Relaxed structures from a DFT study of Ni(CO)2 adsorbed on Ni/Si-terminated NiSi(111)

They can include metastable forms and reference structures, such as a clean host or a free molecule. Learned potentials proposed many of the starting structures, and made any amorphous part.

A slab (C2Ni43O2Si48), relaxed in rev-vdW-DF2 with the first 51 atoms held:
95
Lattice="12.2077 0 0 -3.6401 9.4845 0 0 0 25" pbc="T T F"
Si 10.925 0.632 6
Si 5.643 3.794 6
Si 0.36 6.955 6
Ni 10.224 2.833 6.214
Ni 4.942 5.995 6.214
Ni -0.341 9.156 6.214
Si 5.426 0.475 6.349
Si 0.144 3.637 6.349
Si 7.069 6.798 6.349
Si 1.746 1.488 6.425
Si 8.671 4.65 6.425
Si 3.389 7.811 6.425
Ni 3.874 2.291 6.56
Ni -1.409 5.453 6.56
Ni 5.516 8.614 6.56
Si 8.455 1.331 6.774
Si 3.172 4.492 6.774
Si -2.11 7.654 6.774
Ni 6.365 2.25 7.511
Ni 1.083 5.412 7.511
Ni 8.008 8.573 7.511
Ni -0.119 1.743 7.78
Ni 6.806 4.905 7.78
Ni 1.523 8.066 7.78
Si 9.998 2.662 8.517
Si 4.716 5.824 8.517
Si -0.567 8.985 8.517
Ni 2.372 1.702 8.731
Ni 9.297 4.863 8.731
Ni 4.015 8.025 8.731
Si 6.102 0.357 8.942
Si 4.499 2.505 8.866
Si 0.82 3.518 8.942
Si -0.783 5.667 8.866
Si 7.745 6.68 8.942
Si 6.142 8.828 8.866
Ni 8.229 1.16 9.077
Ni 2.947 4.321 9.077
Ni -2.336 7.483 9.077
Si 0.603 0.2 9.291
Si 7.528 3.361 9.291
Si 2.246 6.522 9.291
Ni 10.721 1.119 10.028
Ni 5.438 4.28 10.028
Ni 0.156 7.441 10.028
Ni 4.236 0.612 10.296
Ni -1.046 3.773 10.296
Ni 5.879 6.934 10.296
Si 2.147 1.531 11.033
Si 9.072 4.692 11.033
Si 3.789 7.854 11.033
Ni 6.734 0.558 11.214
Ni 1.45 3.724 11.232
Ni 8.356 6.886 11.252
Si 8.866 1.348 11.413
Si 3.586 4.523 11.426
Si -1.71 7.656 11.408
Si 5.179 2.38 11.452
Si -0.107 5.53 11.458
Si 6.815 8.703 11.462
Ni 0.38 0.007 11.578
Ni 7.307 3.168 11.58
Ni 2.029 6.337 11.589
Si -0.315 2.224 11.783
Si 6.601 5.384 11.785
Si 1.334 8.557 11.85
Ni 9.782 3.138 12.526
Ni -0.784 9.438 12.521
Ni 4.465 6.315 12.61
Ni 3.302 2.581 12.814
Ni 4.947 8.93 12.818
Ni -1.97 5.758 12.851
Si 6.646 0.437 13.579
Si 1.272 3.392 13.617
Ni 5.745 2.53 13.708
Ni 0.421 5.629 13.696
Si 8.215 6.571 13.65
Ni 7.378 8.813 13.691
Si 7.898 3.202 13.944
Si -2.693 9.481 13.925
Si 9.538 1.242 14.034
Ni -0.468 1.828 13.971
Si 4.274 4.309 14.039
Ni 6.444 5.02 13.975
Si 2.568 6.013 13.967
Si -1.075 7.542 14.046
Si 4.189 0.924 14.17
Si -1.105 4.025 14.246
Ni 1.102 8.189 14.169
Si 5.834 7.251 14.263
Ni 3.527 7.935 14.718
C 2.015 8.077 15.86
C 4.772 7.462 16.019
O 1.773 8.063 17.005
O 4.986 7.348 17.165

A slab (C2Ni43O2Si48), relaxed in rev-vdW-DF2 with the first 51 atoms held:
95
Lattice="12.2077 0 0 -3.6401 9.4845 0 0 0 25" pbc="T T F"
Si 10.925 0.632 6
Si 5.643 3.794 6
Si 0.36 6.955 6
Ni 10.224 2.833 6.214
Ni 4.942 5.995 6.214
Ni -0.341 9.156 6.214
Si 5.426 0.475 6.349
Si 0.144 3.637 6.349
Si 7.069 6.798 6.349
Si 1.746 1.488 6.425
Si 8.671 4.65 6.425
Si 3.389 7.811 6.425
Ni 3.874 2.291 6.56
Ni -1.409 5.453 6.56
Ni 5.516 8.614 6.56
Si 8.455 1.331 6.774
Si 3.172 4.492 6.774
Si -2.11 7.654 6.774
Ni 6.365 2.25 7.511
Ni 1.083 5.412 7.511
Ni 8.008 8.573 7.511
Ni -0.119 1.743 7.78
Ni 6.806 4.905 7.78
Ni 1.523 8.066 7.78
Si 9.998 2.662 8.517
Si 4.716 5.824 8.517
Si -0.567 8.985 8.517
Ni 2.372 1.702 8.731
Ni 9.297 4.863 8.731
Ni 4.015 8.025 8.731
Si 6.102 0.357 8.942
Si 4.499 2.505 8.866
Si 0.82 3.518 8.942
Si -0.783 5.667 8.866
Si 7.745 6.68 8.942
Si 6.142 8.828 8.866
Ni 8.229 1.16 9.077
Ni 2.947 4.321 9.077
Ni -2.336 7.483 9.077
Si 0.603 0.2 9.291
Si 7.528 3.361 9.291
Si 2.246 6.522 9.291
Ni 10.721 1.119 10.028
Ni 5.438 4.28 10.028
Ni 0.156 7.441 10.028
Ni 4.236 0.612 10.296
Ni -1.046 3.773 10.296
Ni 5.879 6.934 10.296
Si 2.147 1.531 11.033
Si 9.072 4.692 11.033
Si 3.789 7.854 11.033
Ni 6.722 0.564 11.231
Ni 1.437 3.724 11.246
Ni 8.37 6.872 11.225
Si 8.854 1.33 11.397
Si 3.576 4.509 11.418
Si -1.706 7.674 11.421
Si 5.175 2.368 11.49
Si -0.121 5.528 11.491
Si 6.815 8.689 11.48
Ni 0.38 0.006 11.571
Ni 7.314 3.182 11.589
Ni 2.019 6.329 11.576
Si -0.299 2.222 11.787
Si 6.596 5.387 11.801
Si 1.326 8.549 11.79
Ni 9.787 3.111 12.497
Ni 4.488 6.304 12.546
Ni -0.79 9.475 12.541
Ni 4.926 8.931 12.84
Ni 3.294 2.622 12.864
Ni -2.017 5.772 12.87
Si 6.559 0.281 13.631
Si 8.159 6.678 13.602
Ni 5.735 2.526 13.721
Si 1.25 3.441 13.653
Ni 0.438 5.674 13.706
Ni 7.351 8.86 13.722
Si 0.925 0.039 13.934
Si 2.576 6.351 13.936
Si 9.483 1.237 13.994
Ni -0.52 1.878 13.977
Si 7.883 3.166 13.963
Si 4.229 4.403 14.041
Ni 6.424 5.045 14.005
Si -1.044 7.588 14.012
Ni 1.158 8.185 13.982
Si 4.207 0.91 14.236
Si -1.143 4.098 14.258
Si 5.796 7.26 14.266
Ni 8.914 5.002 15.129
C 9.075 3.671 16.297
C 8.911 6.405 16.274
O 8.868 7.195 17.106
O 9.143 2.943 17.188

A slab (C2Ni43O2Si48), relaxed in rev-vdW-DF2 with the first 51 atoms held:
95
Lattice="12.2077 0 0 -3.6401 9.4845 0 0 0 25" pbc="T T F"
Si 10.925 0.632 6
Si 5.643 3.794 6
Si 0.36 6.955 6
Ni 10.224 2.833 6.214
Ni 4.942 5.995 6.214
Ni -0.341 9.156 6.214
Si 5.426 0.475 6.349
Si 0.144 3.637 6.349
Si 7.069 6.798 6.349
Si 1.746 1.488 6.425
Si 8.671 4.65 6.425
Si 3.389 7.811 6.425
Ni 3.874 2.291 6.56
Ni -1.409 5.453 6.56
Ni 5.516 8.614 6.56
Si 8.455 1.331 6.774
Si 3.172 4.492 6.774
Si -2.11 7.654 6.774
Ni 6.365 2.25 7.511
Ni 1.083 5.412 7.511
Ni 8.008 8.573 7.511
Ni -0.119 1.743 7.78
Ni 6.806 4.905 7.78
Ni 1.523 8.066 7.78
Si 9.998 2.662 8.517
Si 4.716 5.824 8.517
Si -0.567 8.985 8.517
Ni 2.372 1.702 8.731
Ni 9.297 4.863 8.731
Ni 4.015 8.025 8.731
Si 6.102 0.357 8.942
Si 4.499 2.505 8.866
Si 0.82 3.518 8.942
Si -0.783 5.667 8.866
Si 7.745 6.68 8.942
Si 6.142 8.828 8.866
Ni 8.229 1.16 9.077
Ni 2.947 4.321 9.077
Ni -2.336 7.483 9.077
Si 0.603 0.2 9.291
Si 7.528 3.361 9.291
Si 2.246 6.522 9.291
Ni 10.721 1.119 10.028
Ni 5.438 4.28 10.028
Ni 0.156 7.441 10.028
Ni 4.236 0.612 10.296
Ni -1.046 3.773 10.296
Ni 5.879 6.934 10.296
Si 2.147 1.531 11.033
Si 9.072 4.692 11.033
Si 3.789 7.854 11.033
Ni 6.728 0.55 11.224
Ni 1.439 3.726 11.231
Ni 8.362 6.885 11.245
Si 8.859 1.351 11.422
Si 3.572 4.493 11.398
Si -1.706 7.671 11.418
Si 5.172 2.366 11.48
Si -0.108 5.529 11.489
Si 6.804 8.69 11.491
Ni 0.377 0.006 11.576
Ni 7.305 3.168 11.571
Ni 2.032 6.343 11.59
Si -0.316 2.227 11.791
Si 6.626 5.384 11.787
Si 1.314 8.549 11.801
Ni 9.775 3.152 12.542
Ni 4.504 6.274 12.498
Ni -0.794 9.466 12.546
Ni 3.284 2.608 12.841
Ni -1.988 5.784 12.864
Ni 4.909 8.934 12.871
Si 6.517 0.356 13.602
Si 1.277 3.444 13.632
Ni 5.709 2.538 13.721
Ni 0.452 5.688 13.721
Si 8.176 6.603 13.653
Ni 7.364 8.836 13.706
Si 0.935 0.029 13.936
Si 7.85 3.201 13.934
Si 9.522 1.266 14.012
Ni -0.484 1.863 13.982
Si 4.2 4.399 13.994
Ni 6.406 5.04 13.977
Si 2.6 6.327 13.964
Si -1.053 7.565 14.041
Ni 1.142 8.207 14.005
Si -1.076 4.072 14.236
Si 4.153 0.938 14.266
Si 5.784 7.26 14.256
Ni 3.633 8.166 15.127
C 7.261 0.083 16.272
C 3.809 6.838 16.295
O 7.215 0.87 17.107
O 3.887 6.112 17.188

A slab (C2Ni43O2Si48), relaxed in rev-vdW-DF2 with the first 51 atoms held:
95
Lattice="12.2077 0 0 -3.6401 9.4845 0 0 0 25" pbc="T T F"
Si 10.925 0.632 6
Si 5.643 3.794 6
Si 0.36 6.955 6
Ni 10.224 2.833 6.214
Ni 4.942 5.995 6.214
Ni -0.341 9.156 6.214
Si 5.426 0.475 6.349
Si 0.144 3.637 6.349
Si 7.069 6.798 6.349
Si 1.746 1.488 6.425
Si 8.671 4.65 6.425
Si 3.389 7.811 6.425
Ni 3.874 2.291 6.56
Ni -1.409 5.453 6.56
Ni 5.516 8.614 6.56
Si 8.455 1.331 6.774
Si 3.172 4.492 6.774
Si -2.11 7.654 6.774
Ni 6.365 2.25 7.511
Ni 1.083 5.412 7.511
Ni 8.008 8.573 7.511
Ni -0.119 1.743 7.78
Ni 6.806 4.905 7.78
Ni 1.523 8.066 7.78
Si 9.998 2.662 8.517
Si 4.716 5.824 8.517
Si -0.567 8.985 8.517
Ni 2.372 1.702 8.731
Ni 9.297 4.863 8.731
Ni 4.015 8.025 8.731
Si 6.102 0.357 8.942
Si 4.499 2.505 8.866
Si 0.82 3.518 8.942
Si -0.783 5.667 8.866
Si 7.745 6.68 8.942
Si 6.142 8.828 8.866
Ni 8.229 1.16 9.077
Ni 2.947 4.321 9.077
Ni -2.336 7.483 9.077
Si 0.603 0.2 9.291
Si 7.528 3.361 9.291
Si 2.246 6.522 9.291
Ni 10.721 1.119 10.028
Ni 5.438 4.28 10.028
Ni 0.156 7.441 10.028
Ni 4.236 0.612 10.296
Ni -1.046 3.773 10.296
Ni 5.879 6.934 10.296
Si 2.147 1.531 11.033
Si 9.072 4.692 11.033
Si 3.789 7.854 11.033
Ni 6.722 0.565 11.238
Ni 1.436 3.724 11.238
Ni 8.367 6.883 11.225
Si 8.862 1.347 11.41
Si 3.579 4.508 11.409
Si -0.118 5.534 11.447
Si -1.718 7.697 11.398
Si 5.179 2.383 11.463
Si 6.82 8.689 11.489
Ni 0.384 0.02 11.596
Ni 7.308 3.173 11.586
Ni 2.034 6.326 11.564
Si -0.338 2.234 11.791
Si 6.615 5.395 11.797
Si 1.325 8.551 11.794
Ni 4.496 6.302 12.535
Ni 9.749 3.143 12.553
Ni -0.854 9.459 12.646
Ni 3.295 2.605 12.817
Ni 4.939 8.93 12.848
Ni -2.003 5.756 12.862
Si 6.586 0.302 13.645
Si 1.265 3.367 13.625
Ni 0.508 5.625 13.644
Si 8.204 6.64 13.64
Ni 5.731 2.538 13.706
Ni 7.351 8.861 13.734
Si 2.617 6.341 13.945
Si -0.931 7.428 13.857
Si 0.853 0.207 14.009
Si 9.443 1.242 14.035
Ni -0.599 1.913 13.978
Si 7.857 3.23 13.956
Si 4.228 4.388 14.014
Ni 6.429 5.033 13.986
Ni 1.206 8.179 13.999
Si 4.255 0.934 14.201
Si -1.08 4.101 14.24
Si 5.842 7.227 14.249
Ni -0.97 9.166 15.396
C 2.514 1.226 16.27
C -1.117 7.828 16.581
O 2.378 2.192 16.883
O -1.26 6.982 17.346

A slab (C2Ni43O2Si48), relaxed in rev-vdW-DF2 with the first 51 atoms held:
95
Lattice="12.2077 0 0 -3.6401 9.4845 0 0 0 25" pbc="T T F"
Si 10.925 0.632 6
Si 5.643 3.794 6
Si 0.36 6.955 6
Ni 10.224 2.833 6.214
Ni 4.942 5.995 6.214
Ni -0.341 9.156 6.214
Si 5.426 0.475 6.349
Si 0.144 3.637 6.349
Si 7.069 6.798 6.349
Si 1.746 1.488 6.425
Si 8.671 4.65 6.425
Si 3.389 7.811 6.425
Ni 3.874 2.291 6.56
Ni -1.409 5.453 6.56
Ni 5.516 8.614 6.56
Si 8.455 1.331 6.774
Si 3.172 4.492 6.774
Si -2.11 7.654 6.774
Ni 6.365 2.25 7.511
Ni 1.083 5.412 7.511
Ni 8.008 8.573 7.511
Ni -0.119 1.743 7.78
Ni 6.806 4.905 7.78
Ni 1.523 8.066 7.78
Si 9.998 2.662 8.517
Si 4.716 5.824 8.517
Si -0.567 8.985 8.517
Ni 2.372 1.702 8.731
Ni 9.297 4.863 8.731
Ni 4.015 8.025 8.731
Si 6.102 0.357 8.942
Si 4.499 2.505 8.866
Si 0.82 3.518 8.942
Si -0.783 5.667 8.866
Si 7.745 6.68 8.942
Si 6.142 8.828 8.866
Ni 8.229 1.16 9.077
Ni 2.947 4.321 9.077
Ni -2.336 7.483 9.077
Si 0.603 0.2 9.291
Si 7.528 3.361 9.291
Si 2.246 6.522 9.291
Ni 10.721 1.119 10.028
Ni 5.438 4.28 10.028
Ni 0.156 7.441 10.028
Ni 4.236 0.612 10.296
Ni -1.046 3.773 10.296
Ni 5.879 6.934 10.296
Si 2.147 1.531 11.033
Si 9.072 4.692 11.033
Si 3.789 7.854 11.033
Ni 6.722 0.565 11.238
Ni 1.436 3.724 11.238
Ni 8.367 6.883 11.225
Si 8.863 1.347 11.41
Si 3.58 4.508 11.41
Si -0.118 5.534 11.445
Si -1.718 7.696 11.398
Si 5.179 2.383 11.463
Si 6.82 8.689 11.488
Ni 0.384 0.019 11.596
Ni 7.308 3.173 11.586
Ni 2.034 6.326 11.564
Si -0.337 2.234 11.791
Si 6.615 5.395 11.797
Si 1.326 8.551 11.794
Ni 4.496 6.302 12.534
Ni 9.749 3.142 12.553
Ni -0.853 9.458 12.645
Ni 3.296 2.605 12.817
Ni 4.939 8.929 12.847
Ni -2.002 5.755 12.862
Si 6.587 0.301 13.646
Si 1.265 3.365 13.626
Ni 0.509 5.623 13.643
Si 8.206 6.638 13.64
Ni 5.732 2.536 13.706
Ni 7.353 8.86 13.733
Si 2.618 6.338 13.945
Si -0.93 7.427 13.857
Si 0.855 0.204 14.011
Si 9.444 1.24 14.035
Ni -0.598 1.911 13.977
Si 7.858 3.228 13.956
Si 4.229 4.387 14.015
Ni 6.43 5.032 13.985
Ni 1.207 8.177 13.997
Si 4.257 0.932 14.199
Si -1.078 4.099 14.239
Si 5.843 7.226 14.248
Ni -0.968 9.165 15.397
C 2.518 1.229 16.264
C -1.109 7.829 16.585
O 2.378 2.199 16.87
O -1.245 6.984 17.353
